Relaxed structures: Pnma Ni2Si(101) on Pm-3m LuPd(110)

3 cells of Ni2Si(101) on 6 of LuPd(110), with [1-1-1] along [1-10]; the film is strained by +3.6% and −0.4% in the plane and −1.7% along its normal. The learned potential PET-MAD placed the film on the substrate, for up to three pairs of terminations. DFT then relaxed up to 6 Å on each side of the interface, with the rest of the substrate held and the rest of the film rigid, and the same atoms of each slab alone.

The interface (30 Lu, 72 Ni, 30 Pd and 36 Si atoms), relaxed in r2SCAN+rVV10:
168
Lattice="0 9.6039 0 -10.1865 -4.802 0 0 0 35.84" pbc="T T F"
Lu -6.793 -0.013 6.76
Lu -3.398 -0.013 6.76
Lu -6.793 4.789 6.76
Lu -3.398 4.789 6.76
Lu -0.002 4.789 6.76
Lu -0.002 9.591 6.76
Pd -8.49 -2.417 7.023
Pd -8.49 2.385 7.023
Pd -5.094 2.385 7.023
Pd -1.699 2.385 7.023
Pd -5.094 7.187 7.023
Pd -1.699 7.187 7.023
Pd -8.489 -0.008 9.098
Pd -5.093 -0.008 9.098
Pd -1.698 -0.008 9.098
Pd -8.489 4.794 9.098
Pd -5.093 4.794 9.098
Pd -1.698 4.794 9.098
Lu -6.792 -2.408 9.242
Lu -6.792 2.394 9.242
Lu -3.397 2.394 9.242
Lu -0.001 2.394 9.242
Lu -3.397 7.196 9.242
Lu -0.001 7.196 9.242
Pd -8.489 -2.401 11.594
Pd -5.093 -2.401 11.594
Lu -6.791 0 11.594
Lu -3.396 0 11.594
Lu 0 0 11.594
Pd -8.489 2.401 11.594
Pd -5.093 2.401 11.594
Pd -1.698 2.401 11.594
Lu -6.791 4.802 11.594
Lu -3.396 4.802 11.594
Lu 0 4.802 11.594
Pd -1.698 7.203 11.594
Lu -6.803 -2.385 13.915
Pd -8.484 -0.002 13.92
Pd -5.059 0.027 13.947
Lu -0.051 2.31 13.929
Lu -6.782 2.55 13.945
Lu -10.147 2.404 13.967
Pd -1.724 4.79 14.019
Lu -3.349 7.19 14.018
Pd -1.706 -0.03 14.107
Lu -3.413 2.429 14.054
Pd -8.486 4.841 14.103
Pd -5.082 4.87 14.127
Pd -8.495 -2.428 16.141
Pd -5.117 -2.053 16.082
Pd -8.479 2.52 16.215
Pd -1.571 6.936 16.185
Lu -10.109 -0.219 16.262
Lu -6.791 0.287 16.268
Pd -5.201 2.672 16.276
Pd -1.679 2.245 16.351
Lu -3.392 0.086 16.526
Lu -10.158 4.759 16.54
Lu -3.423 4.72 16.637
Lu -6.842 5.039 16.653
Si -8.125 -1.253 18.269
Si -4.715 6.788 18.271
Ni -9.095 1.237 18.434
Si -1.326 5.489 18.365
Ni -5.705 -0.456 18.513
Ni -2.433 7.732 18.497
Ni -9.028 -3.342 18.681
Ni -1.375 0.487 18.742
Ni -4.63 1.965 18.689
Ni -2.179 3.249 18.722
Ni -8.153 3.637 18.657
Ni -5.509 4.628 18.79
Si -6.869 1.68 18.947
Si -0.181 8.049 19.043
Si -3.541 0.037 19.298
Ni -6.646 -2.583 19.394
Ni -10.049 -0.846 19.372
Ni -3.254 5.516 19.488
Ni -7.671 -0.11 20.215
Si -0.627 2.03 20.247
Si -7.463 5.129 20.217
Ni -4.304 -1.813 20.306
Si -4.031 3.558 20.279
Ni -0.861 6.321 20.357
Ni -6.282 3.148 20.59
Ni -9.689 4.801 20.601
Ni -2.84 1.667 20.673
Ni -5.324 0.593 20.786
Ni -8.69 2.211 20.754
Ni -1.921 8.601 20.792
Ni -8.62 -2.413 21.073
Ni -1.816 4.016 21.113
Ni -5.261 5.551 21.136
Si -6.274 -1.542 21.376
Si -9.616 0.062 21.4
Si -2.836 6.493 21.489
Si -3.533 -0.017 22.128
Si -6.934 1.579 22.128
Si -0.117 7.984 22.126
Ni -1.156 0.833 22.341
Ni -4.58 2.439 22.348
Ni -7.957 4.053 22.317
Ni -7.859 -0.565 22.739
Ni -6.914 -3.168 22.842
Ni -0.105 3.218 22.831
Ni -3.516 4.812 22.845
Ni -1.052 5.819 22.777
Ni -4.501 7.445 22.765
Si -9.151 -3.646 23.009
Si -2.36 2.749 23.01
Si -5.769 4.354 23.044
Ni -5.492 0.169 23.307
Ni -8.88 1.769 23.303
Ni -2.099 8.165 23.299
Ni -3.135 0.906 24.187
Ni -6.531 2.506 24.187
Ni -9.926 4.107 24.187
Si -6.265 -1.677 24.477
Si -9.661 -0.077 24.477
Si -2.87 6.326 24.477
Ni -8.511 -2.119 24.644
Ni -1.72 4.284 24.644
Ni -5.116 5.884 24.644
Ni -0.761 1.633 24.685
Ni -4.157 3.233 24.685
Ni -7.552 4.834 24.685
Ni -4.058 -1.339 25.064
Ni -7.453 0.262 25.064
Ni -0.662 6.664 25.064
Si -1.7 -0.489 25.346
Si -5.095 1.111 25.346
Si -8.491 2.712 25.346
Si -9.19 -3.851 26.018
Si -2.399 2.552 26.018
Si -5.795 4.152 26.018
Ni -6.863 -3.004 26.33
Ni -0.072 3.398 26.33
Ni -3.467 4.999 26.33
Ni -3.346 0.422 26.669
Ni -6.742 2.023 26.669
Ni -10.137 3.624 26.669
Ni -5.772 -0.548 26.789
Ni -9.168 1.053 26.789
Ni -2.377 7.455 26.789
Si -8.008 -0.969 27.115
Si -1.216 5.434 27.115
Si -4.612 7.035 27.115
Ni -0.976 1.114 27.152
Ni -4.372 2.715 27.152
Ni -7.767 4.315 27.152
Ni -8.828 -2.843 28.053
Ni -2.037 3.56 28.053
Ni -5.432 5.16 28.053
Si -1.734 -0.64 28.509
Si -5.129 0.961 28.509
Si -8.524 2.562 28.509
Ni -6.445 -2.117 28.575
Ni -3.953 -0.992 28.57
Ni -9.841 -0.516 28.575
Ni -7.348 0.608 28.57
Ni -3.05 5.886 28.575
Ni -0.557 7.011 28.57
Ni -2.86 1.419 28.856
Ni -6.256 3.02 28.856
Ni -9.651 4.62 28.856
Si -0.589 2.198 29.138
Si -3.985 3.799 29.138
Si -7.38 5.399 29.138

The strained slab of Pnma Ni2Si(101) alone (72 Ni and 36 Si atoms), relaxed in r2SCAN+rVV10:
108
Lattice="0 9.6039 0 -10.1865 -4.802 0 0 0 24" pbc="T T F"
Si -8.098 -1.163 6.6
Si -1.307 5.241 6.6
Si -4.702 6.841 6.6
Ni -5.82 -0.407 6.812
Ni -9.215 1.195 6.812
Ni -2.424 7.596 6.812
Ni -9.015 -3.227 7.102
Si -3.553 0.035 7.074
Ni -1.34 0.366 7.063
Si -6.948 1.637 7.074
Ni -4.735 1.967 7.063
Ni -2.225 3.177 7.102
Ni -8.13 3.568 7.063
Ni -5.62 4.778 7.102
Si -0.157 8.039 7.074
Ni -6.645 -2.516 7.679
Ni -10.041 -0.915 7.677
Ni -3.25 5.488 7.679
Si -0.686 1.964 8.495
Si -4.082 3.565 8.496
Si -7.477 5.165 8.496
Ni -4.294 -1.673 8.561
Ni -7.689 -0.073 8.56
Ni -0.898 6.33 8.561
Ni -2.927 1.512 8.817
Ni -6.322 3.113 8.818
Ni -9.718 4.714 8.818
Ni -5.335 0.583 9.038
Ni -8.73 2.184 9.038
Ni -1.94 8.587 9.038
Ni -8.633 -2.398 9.4
Ni -1.841 4.004 9.4
Ni -5.237 5.605 9.4
Si -6.279 -1.532 9.683
Si -9.674 0.068 9.682
Si -2.883 6.472 9.683
Si -3.549 -0.029 10.384
Si -6.945 1.571 10.384
Si -0.154 7.974 10.384
Ni -1.183 0.855 10.567
Ni -4.578 2.455 10.567
Ni -7.974 4.056 10.567
Ni -7.894 -0.559 11.027
Ni -1.102 5.843 11.027
Ni -4.498 7.444 11.027
Ni -6.932 -3.186 11.102
Ni -0.141 3.217 11.102
Ni -3.536 4.817 11.102
Si -9.181 -3.656 11.278
Si -2.39 2.747 11.279
Si -5.785 4.347 11.279
Ni -5.511 0.172 11.559
Ni -8.907 1.772 11.559
Ni -2.116 8.175 11.559
Ni -3.163 0.903 12.446
Ni -6.559 2.504 12.446
Ni -9.954 4.104 12.446
Si -6.293 -1.68 12.735
Si -9.689 -0.08 12.735
Si -2.898 6.323 12.735
Ni -8.539 -2.122 12.903
Ni -0.789 1.63 12.944
Ni -4.184 3.231 12.944
Ni -1.748 4.281 12.903
Ni -7.58 4.831 12.944
Ni -5.144 5.882 12.903
Ni -4.085 -1.342 13.322
Ni -7.481 0.259 13.322
Ni -0.69 6.662 13.322
Si -1.727 -0.492 13.605
Si -5.123 1.108 13.605
Si -8.518 2.709 13.605
Si -9.218 -3.854 14.276
Si -2.427 2.549 14.276
Si -5.822 4.15 14.276
Ni -6.891 -3.007 14.588
Ni -0.1 3.396 14.588
Ni -3.495 4.996 14.588
Ni -3.374 0.42 14.928
Ni -6.769 2.02 14.928
Ni -10.165 3.621 14.928
Ni -5.8 -0.551 15.047
Ni -9.196 1.05 15.047
Ni -2.405 7.452 15.047
Si -8.035 -0.971 15.373
Ni -1.004 1.111 15.411
Ni -4.399 2.712 15.411
Ni -7.795 4.313 15.411
Si -1.244 5.431 15.373
Si -4.64 7.032 15.373
Ni -8.856 -2.846 16.312
Ni -2.065 3.557 16.312
Ni -5.46 5.158 16.312
Ni -6.473 -2.12 16.834
Ni -3.981 -0.995 16.829
Si -1.761 -0.642 16.768
Ni -9.868 -0.519 16.834
Ni -7.376 0.606 16.829
Si -5.157 0.958 16.768
Si -8.552 2.559 16.768
Ni -3.077 5.884 16.834
Ni -0.585 7.008 16.829
Ni -2.888 1.416 17.115
Ni -6.283 3.017 17.115
Ni -9.679 4.618 17.115
Si -0.617 2.195 17.397
Si -4.013 3.796 17.397
Si -7.408 5.397 17.397

The interface (30 Lu, 72 Ni, 30 Pd and 36 Si atoms), relaxed in r2SCAN+rVV10:
168
Lattice="0 9.6039 0 -10.1865 -4.802 0 0 0 35.84" pbc="T T F"
Lu -6.793 -0.013 6.894
Lu -3.398 -0.013 6.894
Lu -6.793 4.789 6.894
Lu -3.398 4.789 6.894
Lu -0.002 4.789 6.894
Lu -0.002 9.591 6.894
Pd -8.49 -2.417 7.157
Pd -8.49 2.385 7.157
Pd -5.094 2.385 7.157
Pd -1.699 2.385 7.157
Pd -5.094 7.187 7.157
Pd -1.699 7.187 7.157
Pd -8.489 -0.008 9.232
Pd -5.093 -0.008 9.232
Pd -1.698 -0.008 9.232
Pd -8.489 4.794 9.232
Pd -5.093 4.794 9.232
Pd -1.698 4.794 9.232
Lu -6.792 -2.408 9.376
Lu -6.792 2.394 9.376
Lu -3.397 2.394 9.376
Lu -0.001 2.394 9.376
Lu -3.397 7.196 9.376
Lu -0.001 7.196 9.376
Pd -8.489 -2.401 11.728
Pd -5.093 -2.401 11.728
Lu -6.791 0 11.728
Lu -3.396 0 11.728
Lu 0 0 11.728
Pd -8.489 2.401 11.728
Pd -5.093 2.401 11.728
Pd -1.698 2.401 11.728
Lu -6.791 4.802 11.728
Lu -3.396 4.802 11.728
Lu 0 4.802 11.728
Pd -1.698 7.203 11.728
Lu -0.039 7.178 14.045
Lu -10.183 -2.432 14.095
Lu -6.829 -2.366 14.133
Pd -8.44 0.016 14.089
Lu -6.763 2.438 14.052
Lu -3.359 2.397 14.133
Pd -8.475 4.836 14.111
Pd -5.102 -0.012 14.184
Pd -1.744 -0.015 14.161
Pd -5.079 4.836 14.18
Pd -1.722 4.794 14.189
Lu -3.39 7.194 14.187
Pd -8.493 2.247 16.137
Pd -5.177 -2.2 16.325
Pd -5.12 2.643 16.26
Lu -10.094 -0.046 16.436
Pd -1.518 2.221 16.439
Pd -8.551 -2.472 16.52
Lu -10.156 4.628 16.46
Lu -3.428 0.031 16.642
Lu -3.328 4.688 16.639
Lu -6.845 4.871 16.619
Pd -1.66 7.12 16.595
Lu -6.741 0.182 16.66
Ni -5.048 1.482 18.449
Ni -8.402 3.28 18.401
Ni -1.572 0.042 18.509
Si -4.826 6.632 18.542
Si -8.254 -1.199 18.65
Ni -9.377 -3.962 18.749
Ni -0.328 3.339 18.744
Si -1.419 5.394 18.749
Ni -7.029 -3.09 18.842
Ni -2.697 2.284 18.768
Ni -5.931 3.84 18.82
Ni -9.289 0.86 19.049
Ni -5.857 -0.875 19.073
Ni -2.71 7.312 19.127
Ni -3.592 4.851 19.174
Si -0.314 7.879 19.159
Si -7.063 1.686 19.378
Si -3.625 0.044 19.52
Si -0.92 1.568 20.127
Si -7.725 4.72 20.087
Si -4.33 2.973 20.201
Ni -8.795 -2.379 20.543
Ni -1.923 3.895 20.593
Ni -5.447 5.589 20.571
Ni -1.788 -0.664 20.84
Ni -7.689 -0.04 20.823
Ni -5.313 0.957 20.837
Ni -8.71 2.646 20.79
Ni -0.905 6.384 20.85
Ni -4.311 -1.643 20.937
Si -6.558 -2.051 21.093
Si -9.927 -0.427 21.056
Si -3.135 5.978 21.162
Ni -6.315 3.315 21.34
Ni -9.669 4.979 21.329
Ni -2.864 1.657 21.353
Ni -0.53 2.509 22.224
Ni -3.949 4.096 22.176
Ni -7.354 5.691 22.202
Si -3.671 -0.112 22.521
Si -7.079 1.484 22.482
Si -0.256 7.929 22.485
Ni -5.918 -0.532 22.723
Ni -9.31 1.081 22.7
Ni -2.498 7.493 22.747
Ni -8.349 -1.562 22.813
Ni -1.571 4.842 22.817
Ni -4.973 6.412 22.833
Ni -1.442 0.268 23.127
Ni -4.842 1.862 23.116
Ni -8.234 3.45 23.116
Si -9.287 -3.696 23.392
Si -2.496 2.712 23.383
Si -5.897 4.297 23.381
Si -6.579 -2.191 24.159
Si -9.974 -0.59 24.159
Si -3.183 5.812 24.159
Ni -4.25 -1.385 24.433
Ni -7.646 0.216 24.433
Ni -0.855 6.618 24.433
Ni -3.167 1.021 24.83
Ni -0.731 2.048 24.756
Ni -6.563 2.622 24.83
Ni -4.126 3.649 24.756
Ni -9.958 4.222 24.83
Ni -7.521 5.249 24.756
Si -5.423 0.573 25.018
Si -8.818 2.174 25.018
Si -2.027 8.576 25.018
Ni -8.545 -2.012 25.322
Ni -1.754 4.391 25.322
Ni -5.15 5.991 25.322
Ni -6.213 -1.208 26.18
Ni -9.608 0.392 26.18
Ni -2.817 6.795 26.18
Si -9.333 -3.859 26.488
Si -2.542 2.544 26.488
Si -5.937 4.145 26.488
Ni -1.397 0.488 26.632
Ni -4.793 2.089 26.632
Ni -8.188 3.689 26.632
Ni -3.836 -0.467 26.7
Ni -7.232 1.133 26.7
Ni -0.441 7.536 26.7
Ni -0.291 2.978 26.95
Ni -3.686 4.579 26.95
Ni -7.082 6.179 26.95
Si -8.184 -1.028 27.413
Si -1.393 5.375 27.413
Si -4.788 6.976 27.413
Si -5.434 0.582 28.309
Si -8.829 2.182 28.309
Si -2.038 8.585 28.309
Ni -3.131 1.224 28.387
Ni -6.526 2.825 28.387
Ni -9.921 4.426 28.387
Ni -8.877 -2.861 28.622
Ni -2.086 3.542 28.622
Ni -5.481 5.143 28.622
Ni -6.486 -1.795 28.694
Ni -9.882 -0.195 28.694
Ni -3.091 6.208 28.694
Si -0.902 1.606 28.765
Si -4.298 3.206 28.765
Si -7.694 4.807 28.765
Ni -4.145 -1.127 29.013
Ni -7.541 0.474 29.013
Ni -0.75 6.877 29.013

The strained slab of Pnma Ni2Si(101) alone (72 Ni and 36 Si atoms), relaxed in r2SCAN+rVV10:
108
Lattice="0 9.6039 0 -10.1865 -4.802 0 0 0 24" pbc="T T F"
Ni -1.583 -0.015 6.725
Ni -4.978 1.586 6.725
Ni -8.374 3.187 6.725
Si -8.205 -1.137 6.927
Si -1.414 5.266 6.927
Si -4.81 6.866 6.927
Ni -9.418 -4.138 7.075
Ni -7.02 -3.064 7.136
Ni -2.627 2.264 7.075
Ni -0.229 3.338 7.136
Ni -6.023 3.865 7.075
Ni -3.624 4.939 7.136
Ni -5.99 -0.786 7.376
Si -3.682 -0.103 7.413
Ni -9.386 0.815 7.376
Si -7.077 1.498 7.413
Ni -2.594 7.218 7.376
Si -0.286 7.9 7.413
Si -0.938 1.477 8.334
Si -4.334 3.078 8.334
Si -7.729 4.679 8.334
Ni -8.806 -2.466 8.783
Ni -2.015 3.937 8.783
Ni -5.41 5.537 8.783
Ni -1.883 -0.656 9.047
Ni -5.278 0.945 9.047
Ni -8.674 2.545 9.047
Ni -4.318 -1.628 9.099
Ni -7.713 -0.028 9.099
Ni -0.922 6.375 9.099
Si -6.565 -2.071 9.305
Si -9.961 -0.471 9.305
Si -3.17 5.932 9.305
Ni -2.893 1.705 9.601
Ni -6.289 3.306 9.601
Ni -9.684 4.906 9.601
Ni -0.559 2.474 10.427
Ni -3.955 4.074 10.427
Ni -7.351 5.675 10.427
Si -3.684 -0.117 10.707
Si -7.08 1.484 10.707
Si -0.289 7.886 10.707
Ni -5.933 -0.557 10.937
Ni -9.329 1.043 10.937
Ni -2.538 7.446 10.937
Ni -8.375 -1.594 11.029
Ni -1.584 4.809 11.029
Ni -4.98 6.41 11.029
Ni -1.467 0.234 11.335
Ni -4.863 1.835 11.335
Ni -8.258 3.436 11.335
Si -9.305 -3.717 11.613
Si -2.514 2.685 11.613
Si -5.91 4.286 11.613
Si -6.604 -2.221 12.374
Si -10 -0.62 12.374
Si -3.209 5.782 12.374
Ni -4.276 -1.415 12.648
Ni -7.671 0.186 12.648
Ni -0.88 6.588 12.648
Ni -3.192 0.991 13.046
Ni -0.756 2.018 12.972
Ni -6.588 2.592 13.046
Ni -4.151 3.619 12.972
Ni -9.983 4.192 13.046
Ni -7.547 5.22 12.972
Si -5.448 0.543 13.233
Si -8.843 2.144 13.233
Si -2.052 8.547 13.233
Ni -8.571 -2.042 13.538
Ni -1.78 4.361 13.538
Ni -5.175 5.961 13.538
Ni -6.238 -1.238 14.395
Ni -9.633 0.362 14.395
Ni -2.842 6.765 14.395
Si -9.358 -3.889 14.703
Si -2.567 2.514 14.703
Si -5.963 4.115 14.703
Ni -1.423 0.458 14.847
Ni -4.818 2.059 14.847
Ni -8.214 3.659 14.847
Ni -3.861 -0.497 14.915
Ni -7.257 1.103 14.915
Ni -0.466 7.506 14.915
Ni -0.316 2.948 15.166
Ni -3.712 4.549 15.166
Ni -7.107 6.15 15.166
Si -8.209 -1.057 15.628
Si -1.418 5.345 15.628
Si -4.814 6.946 15.628
Si -5.459 0.552 16.524
Si -8.855 2.152 16.524
Si -2.064 8.555 16.524
Ni -3.156 1.194 16.602
Ni -6.551 2.795 16.602
Ni -9.947 4.396 16.602
Ni -8.902 -2.89 16.837
Ni -2.111 3.512 16.837
Ni -5.507 5.113 16.837
Ni -6.512 -1.825 16.909
Ni -9.907 -0.225 16.909
Ni -3.116 6.178 16.909
Si -0.928 1.576 16.98
Si -4.323 3.177 16.98
Si -7.719 4.777 16.98
Ni -4.171 -1.157 17.229
Ni -7.566 0.444 17.229
Ni -0.775 6.847 17.229

The interface (30 Lu, 72 Ni, 30 Pd and 36 Si atoms), relaxed in r2SCAN+rVV10:
168
Lattice="0 9.6039 0 -10.1865 -4.802 0 0 0 35.84" pbc="T T F"
Lu -6.793 -0.013 6.628
Lu -3.398 -0.013 6.628
Lu -6.793 4.789 6.628
Lu -3.398 4.789 6.628
Lu -0.002 4.789 6.628
Lu -0.002 9.591 6.628
Pd -8.49 -2.417 6.892
Pd -8.49 2.385 6.892
Pd -5.094 2.385 6.892
Pd -1.699 2.385 6.892
Pd -5.094 7.187 6.892
Pd -1.699 7.187 6.892
Pd -8.489 -0.008 8.967
Pd -5.093 -0.008 8.967
Pd -1.698 -0.008 8.967
Pd -8.489 4.794 8.967
Pd -5.093 4.794 8.967
Pd -1.698 4.794 8.967
Lu -6.792 -2.408 9.111
Lu -6.792 2.394 9.111
Lu -3.397 2.394 9.111
Lu -0.001 2.394 9.111
Lu -3.397 7.196 9.111
Lu -0.001 7.196 9.111
Pd -8.489 -2.401 11.463
Pd -5.093 -2.401 11.463
Lu -6.791 0 11.463
Lu -3.396 0 11.463
Lu 0 0 11.463
Pd -8.489 2.401 11.463
Pd -5.093 2.401 11.463
Pd -1.698 2.401 11.463
Lu -6.791 4.802 11.463
Lu -3.396 4.802 11.463
Lu 0 4.802 11.463
Pd -1.698 7.203 11.463
Lu -3.343 2.296 13.741
Lu -6.732 -2.337 13.827
Lu -6.77 2.416 13.775
Lu -10.177 2.464 13.819
Pd -5.124 4.868 13.825
Pd -1.648 4.81 13.852
Lu -3.336 7.273 13.877
Lu -10.136 -2.392 13.988
Pd -5.039 -0.023 13.986
Pd -8.433 0.085 13.956
Pd -8.47 4.811 13.961
Pd -1.631 0.004 14.135
Pd -5.023 2.324 15.877
Pd -8.243 -1.994 16.056
Pd -1.783 2.324 16.108
Pd -8.282 2.459 16.103
Lu -3.453 4.6 16.075
Pd -5.037 7.167 16.13
Lu -0.008 5.165 16.303
Lu -6.755 4.824 16.358
Pd -1.996 7.213 16.374
Lu -10.087 4.522 16.522
Lu -6.662 0.211 16.564
Lu -3.302 0.129 16.659
Si -10.153 -2.059 17.621
Ni -8.515 -3.429 18.13
Si -6.502 -2.312 18.139
Ni -4.348 2.833 18.287
Ni -1.831 3.871 18.314
Ni -5.09 5.444 18.359
Si -2.908 5.97 18.367
Ni -8.302 -0.838 18.52
Ni -1.055 0.941 18.524
Si -8.638 1.584 18.468
Ni -4.243 -1.718 18.588
Ni -7.946 3.716 18.556
Ni -0.725 6.19 18.716
Si -1.779 8.331 18.721
Si -5.016 0.671 18.984
Si -2.6 2.108 19.656
Si -5.95 3.695 19.666
Si -9.344 5.087 19.824
Ni -0.149 2.818 19.962
Ni -6.963 5.942 20.006
Ni -6.912 1.538 20.053
Ni -3.574 4.447 20.052
Ni -6.03 -1.1 20.197
Ni -3.254 -0.109 20.193
Ni -0.02 7.874 20.287
Ni -9.317 0.466 20.382
Ni -2.525 6.885 20.441
Si -1.337 4.813 20.54
Si -4.771 6.476 20.581
Si -8.185 -1.601 20.669
Ni -4.539 2.219 20.81
Ni -1.065 0.67 20.984
Ni -7.836 3.806 21.035
Ni -2.125 2.999 21.716
Ni -5.508 4.618 21.746
Ni -8.9 -3.411 21.774
Si -5.282 0.366 21.872
Si -8.667 1.96 21.963
Si -1.853 8.415 22.01
Ni -4.123 -1.598 22.164
Ni -7.489 -0.02 22.169
Ni -0.725 6.354 22.194
Ni -6.536 -2.638 22.251
Ni -9.945 -1.072 22.291
Ni -3.155 5.315 22.319
Ni -3.093 0.77 22.59
Ni -6.417 2.317 22.585
Ni -9.828 3.952 22.621
Si -0.676 1.652 22.948
Si -4.088 3.183 22.872
Si -7.437 4.864 22.962
Si -8.173 -1.715 23.634
Si -1.382 4.688 23.634
Si -4.777 6.289 23.634
Ni -5.835 -0.876 23.919
Ni -9.231 0.725 23.919
Ni -2.44 7.128 23.919
Ni -9.105 -3.856 24.252
Ni -1.353 -0.07 24.325
Ni -4.748 1.531 24.325
Ni -2.314 2.547 24.252
Ni -8.144 3.132 24.325
Ni -5.709 4.148 24.252
Si -3.611 -0.529 24.486
Si -7.006 1.072 24.486
Si -0.215 7.475 24.486
Ni -6.73 -3.103 24.841
Ni -10.125 -1.502 24.841
Ni -3.334 4.901 24.841
Ni -7.792 -0.738 25.667
Ni -1.001 5.665 25.667
Ni -4.396 7.266 25.667
Si -0.734 1.44 25.989
Si -4.129 3.041 25.989
Si -7.525 4.642 25.989
Ni -5.415 0.005 26.149
Ni -2.992 0.972 26.147
Ni -8.81 1.605 26.149
Ni -6.387 2.573 26.147
Ni -9.783 4.174 26.147
Ni -2.019 8.008 26.149
Ni -8.677 -2.941 26.475
Ni -1.886 3.462 26.475
Ni -5.281 5.062 26.475
Si -6.34 -2.106 26.958
Si -9.736 -0.506 26.958
Si -2.945 5.897 26.958
Si -3.74 -0.851 27.489
Si -7.135 0.749 27.489
Si -0.344 7.152 27.489
Ni -1.336 0.119 27.882
Ni -4.732 1.719 27.882
Ni -8.127 3.32 27.882
Ni -0.275 2.47 28.127
Ni -3.671 4.071 28.127
Ni -7.066 5.671 28.127
Ni -8.045 -1.314 28.236
Ni -1.254 5.089 28.236
Ni -4.65 6.689 28.236
Si -9.287 -4.278 28.311
Si -2.496 2.125 28.311
Si -5.892 3.725 28.311
Ni -5.664 -0.53 28.636
Ni -9.059 1.071 28.636
Ni -2.268 7.473 28.636
Ni -3.327 0.262 29.284
Ni -6.723 1.862 29.284
Ni -10.118 3.463 29.284

The strained slab of Pnma Ni2Si(101) alone (72 Ni and 36 Si atoms), relaxed in r2SCAN+rVV10:
108
Lattice="0 9.6039 0 -10.1865 -4.802 0 0 0 24" pbc="T T F"
Si -6.363 -2.232 6.406
Si -9.758 -0.632 6.406
Si -2.968 5.773 6.405
Ni -8.572 -2.559 6.617
Ni -1.784 3.841 6.616
Ni -5.177 5.444 6.615
Ni -4.473 2.235 6.845
Ni -4.164 -1.927 6.914
Ni -7.554 -0.328 6.915
Ni -1.081 0.617 6.854
Ni -7.876 3.82 6.856
Ni -0.768 6.07 6.913
Si -5.295 0.186 6.982
Si -8.699 1.771 6.957
Si -1.901 8.17 6.959
Si -9.281 -4.333 7.918
Si -2.49 2.066 7.916
Si -5.888 3.673 7.917
Ni -0.212 2.709 8.186
Ni -3.607 4.311 8.188
Ni -7.002 5.911 8.187
Ni -3.351 -0.035 8.279
Ni -6.77 1.583 8.275
Ni -10.153 3.174 8.273
Ni -5.907 -1.271 8.63
Ni -9.303 0.333 8.63
Ni -2.512 6.734 8.63
Si -8.147 -1.679 8.801
Si -1.355 4.723 8.802
Si -4.749 6.323 8.801
Ni -1.049 0.599 9.263
Ni -4.449 2.195 9.253
Ni -7.843 3.804 9.264
Ni -8.891 -3.459 9.992
Ni -2.101 2.942 9.989
Ni -5.496 4.544 9.991
Si -5.25 0.319 10.144
Si -8.645 1.921 10.142
Si -1.854 8.323 10.143
Ni -4.09 -1.69 10.363
Ni -7.485 -0.089 10.362
Ni -0.694 6.314 10.363
Ni -6.533 -2.748 10.508
Ni -9.929 -1.149 10.508
Ni -3.138 5.252 10.509
Ni -3.046 0.672 10.813
Ni -6.439 2.271 10.812
Ni -9.837 3.872 10.814
Si -0.653 1.59 11.193
Si -4.051 3.185 11.187
Si -7.443 4.793 11.195
Si -8.166 -1.781 11.848
Si -1.375 4.621 11.848
Si -4.77 6.222 11.848
Ni -5.828 -0.942 12.133
Ni -9.224 0.658 12.133
Ni -2.433 7.061 12.133
Ni -9.098 -3.922 12.465
Ni -1.346 -0.137 12.539
Ni -4.741 1.464 12.539
Ni -2.307 2.481 12.465
Ni -8.137 3.065 12.539
Ni -5.702 4.081 12.465
Si -3.604 -0.595 12.7
Si -7 1.005 12.7
Si -0.208 7.408 12.7
Ni -6.723 -3.169 13.055
Ni -10.118 -1.569 13.055
Ni -3.328 4.834 13.055
Ni -7.785 -0.804 13.881
Ni -0.994 5.598 13.881
Ni -4.39 7.199 13.881
Si -0.727 1.374 14.203
Si -4.122 2.974 14.203
Si -7.518 4.575 14.203
Ni -5.408 -0.062 14.363
Ni -2.985 0.906 14.361
Ni -8.803 1.538 14.363
Ni -6.38 2.506 14.361
Ni -9.776 4.107 14.361
Ni -2.013 7.941 14.363
Ni -8.67 -3.008 14.689
Ni -1.879 3.395 14.689
Ni -5.275 4.996 14.689
Si -6.333 -2.173 15.172
Si -9.729 -0.572 15.172
Si -2.938 5.83 15.172
Si -3.733 -0.918 15.703
Si -7.129 0.683 15.703
Si -0.338 7.085 15.703
Ni -1.329 0.052 16.096
Ni -4.725 1.653 16.096
Ni -8.12 3.253 16.096
Ni -0.269 2.403 16.341
Ni -3.664 4.004 16.341
Ni -7.059 5.605 16.341
Ni -8.038 -1.381 16.45
Ni -1.247 5.022 16.45
Ni -4.643 6.623 16.45
Si -9.28 -4.345 16.524
Si -2.489 2.058 16.524
Si -5.885 3.659 16.524
Ni -5.657 -0.597 16.85
Ni -9.052 1.004 16.85
Ni -2.261 7.406 16.85
Ni -3.32 0.195 17.498
Ni -6.716 1.796 17.498
Ni -10.111 3.396 17.498
